Relaxed structures: PbHf0.25Sn0.75O3/SrHfO3 on PbHf0.25Sn0.75O3(001)

Each layer is strained to the substrate's lattice, and an alloy is one ordered cell. In a superlattice, the layers' middles were held while the interfaces relaxed.

Bulk PbHf0.25Sn0.75O3, strained in its (001) plane, started from a⁻a⁻c⁻ tilts (PbHf0.25Sn0.75O3), relaxed in r2SCAN:
{"group": "P-1", "cell": {"a": 5.773, "b": 5.773, "c": 8.148, "alpha": 90.01, "beta": 90.16, "gamma": 90.0}, "sites": [["Hf", "1a", 0, 0, 0], ["O", "2i", 0.0031, 0.9422, 0.7478], ["O", "2i", 0.2208, 0.2803, 0.5359], ["O", "2i", 0.23, 0.2729, 0.9675], ["O", "2i", 0.2719, 0.7693, 0.0321], ["O", "2i", 0.2796, 0.7796, 0.4654], ["O", "2i", 0.4903, 0.4337, 0.2516], ["Pb", "2i", 0.0144, 0.5076, 0.2506], ["Pb", "2i", 0.4888, 0.0062, 0.7489], ["Sn", "1b", 0, 0, 0.5], ["Sn", "1e", 0.5, 0.5, 0], ["Sn", "1h", 0.5, 0.5, 0.5]]}

Bulk SrHfO3, strained in its (001) plane, started from a⁻a⁻c⁺ tilts (SrHfO3), relaxed in r2SCAN:
{"group": "Pnma", "cell": {"a": 5.773, "b": 8.173, "c": 5.773}, "sites": [["Hf", "4a", 0, 0, 0], ["O", "4c", 0.0147, 0.25, 0.0689], ["O", "8d", 0.2169, 0.0362, 0.717], ["Sr", "4c", 0.0256, 0.75, 0.4948]]}

Bulk SrHfO3, strained in its (001) plane, started from a⁻a⁻c⁻ tilts (SrHfO3), relaxed in r2SCAN:
{"group": "C2/c", "cell": {"a": 10.028, "b": 5.773, "c": 5.773, "beta": 124.88}, "sites": [["Hf", "4c", 0.25, 0.25, 0], ["O", "4e", 0, 0.2985, 0.75], ["O", "8f", 0.2277, 0.0441, 0.6837], ["Sr", "4e", 0, 0.2552, 0.25]]}

A superlattice of the two layers (16 Hf, 72 O, 11 Pb, 8 Sn and 13 Sr atoms), relaxed in r2SCAN:
120
Lattice="5.773 0 0 0 5.773 0 -0.0043 0.0624 48.9702" pbc="T T T"
O 4.101 1.204 0.189
O 4.556 4.09 0.188
Pb 2.952 0.174 2.055
O 2.592 2.781 2.052
Pb 5.703 3.054 2.053
O 0.287 5.665 2.051
O 4.188 1.305 3.799
O 4.476 4.184 3.811
Sn 0.005 0.025 4.081
Sn 2.88 2.916 4.086
O 1.355 1.538 4.389
O 1.539 4.428 4.389
Pb 2.835 0.157 6.108
O 3.269 2.803 6.104
Pb 0.044 3.016 6.103
O 5.437 5.738 6.098
O 1.331 1.591 7.887
O 1.573 4.467 7.883
Hf 5.771 0.023 8.149
Sn 2.885 2.909 8.149
O 4.197 1.352 8.414
O 4.439 4.228 8.411
O 0.332 0.046 10.204
Pb 5.735 2.852 10.194
O 2.501 2.969 10.199
Pb 2.929 5.721 10.19
O 4.153 1.308 11.93
O 4.498 4.193 11.94
Sn 5.771 0.034 12.223
Sn 2.884 2.921 12.223
O 1.271 1.649 12.506
O 1.616 4.533 12.515
O 5.436 0.022 14.242
O 3.267 2.872 14.247
Pb 2.839 0.12 14.255
Pb 0.033 2.99 14.251
O 1.358 1.581 16.026
O 1.545 4.457 16.038
Hf 0.004 0.054 16.3
Sn 2.883 2.943 16.294
O 4.203 1.377 16.555
O 4.442 4.24 16.555
Pb 2.938 0.179 18.348
Pb 5.714 3.007 18.337
O 2.526 2.804 18.351
O 0.298 5.778 18.359
O 4.138 1.309 20.129
O 4.486 4.213 20.094
Sn -0.001 0.052 20.387
Sn 2.878 2.961 20.379
O 1.304 1.625 20.706
O 1.588 4.527 20.692
O 5.395 0.039 22.399
Sr 2.857 0.195 22.404
O 3.228 2.879 22.397
Pb 0.067 2.989 22.393
O 1.257 1.701 24.196
O 1.664 4.619 24.213
Hf -0.001 0.045 24.455
Hf 2.894 2.956 24.461
O 4.144 1.326 24.738
O 4.501 4.228 24.786
O 0.386 0.159 26.494
Sr 5.745 2.794 26.494
O 2.492 3.02 26.495
Sr 2.91 5.697 26.491
O 4.521 4.198 28.244
O 4.135 1.313 28.251
Hf 5.769 0.062 28.539
Hf 2.885 2.949 28.539
O 1.25 1.697 28.835
O 1.632 4.584 28.828
Sr 2.852 0.21 30.579
O 3.28 2.865 30.582
Sr 0.026 3.096 30.58
O 5.373 5.748 30.582
O 1.249 1.697 32.329
O 1.629 4.583 32.329
Hf 5.769 0.062 32.625
Hf 2.882 2.949 32.625
O 4.135 1.315 32.921
O 4.516 4.201 32.921
O 0.394 0.147 34.668
Sr 5.739 2.801 34.668
O 2.484 3.034 34.668
Sr 2.912 5.688 34.668
O 4.135 1.315 36.415
O 4.516 4.201 36.415
Hf 5.769 0.062 36.711
Hf 2.882 2.949 36.711
O 1.249 1.697 37.007
O 1.629 4.583 37.007
Sr 2.852 0.21 38.754
O 3.28 2.864 38.754
Sr 0.026 3.097 38.754
O 5.371 5.75 38.754
O 1.249 1.697 40.498
O 1.628 4.584 40.498
Hf 5.768 0.063 40.793
Hf 2.882 2.95 40.793
O 4.135 1.316 41.091
O 4.515 4.203 41.091
O 0.393 0.149 42.834
Sr 5.738 2.804 42.835
O 2.483 3.035 42.834
Sr 2.911 5.69 42.834
O 4.133 1.316 44.583
O 4.515 4.203 44.583
Hf -0.003 0.066 44.872
Hf 2.878 2.953 44.872
O 1.247 1.7 45.165
O 1.628 4.586 45.165
Sr 2.857 0.221 46.914
O 3.269 2.867 46.916
Sr 0.018 3.107 46.914
O 5.378 5.754 46.916
O 1.281 1.653 48.628
O 1.593 4.54 48.626
Hf 0.005 0.096 48.942
Hf 2.869 2.984 48.943
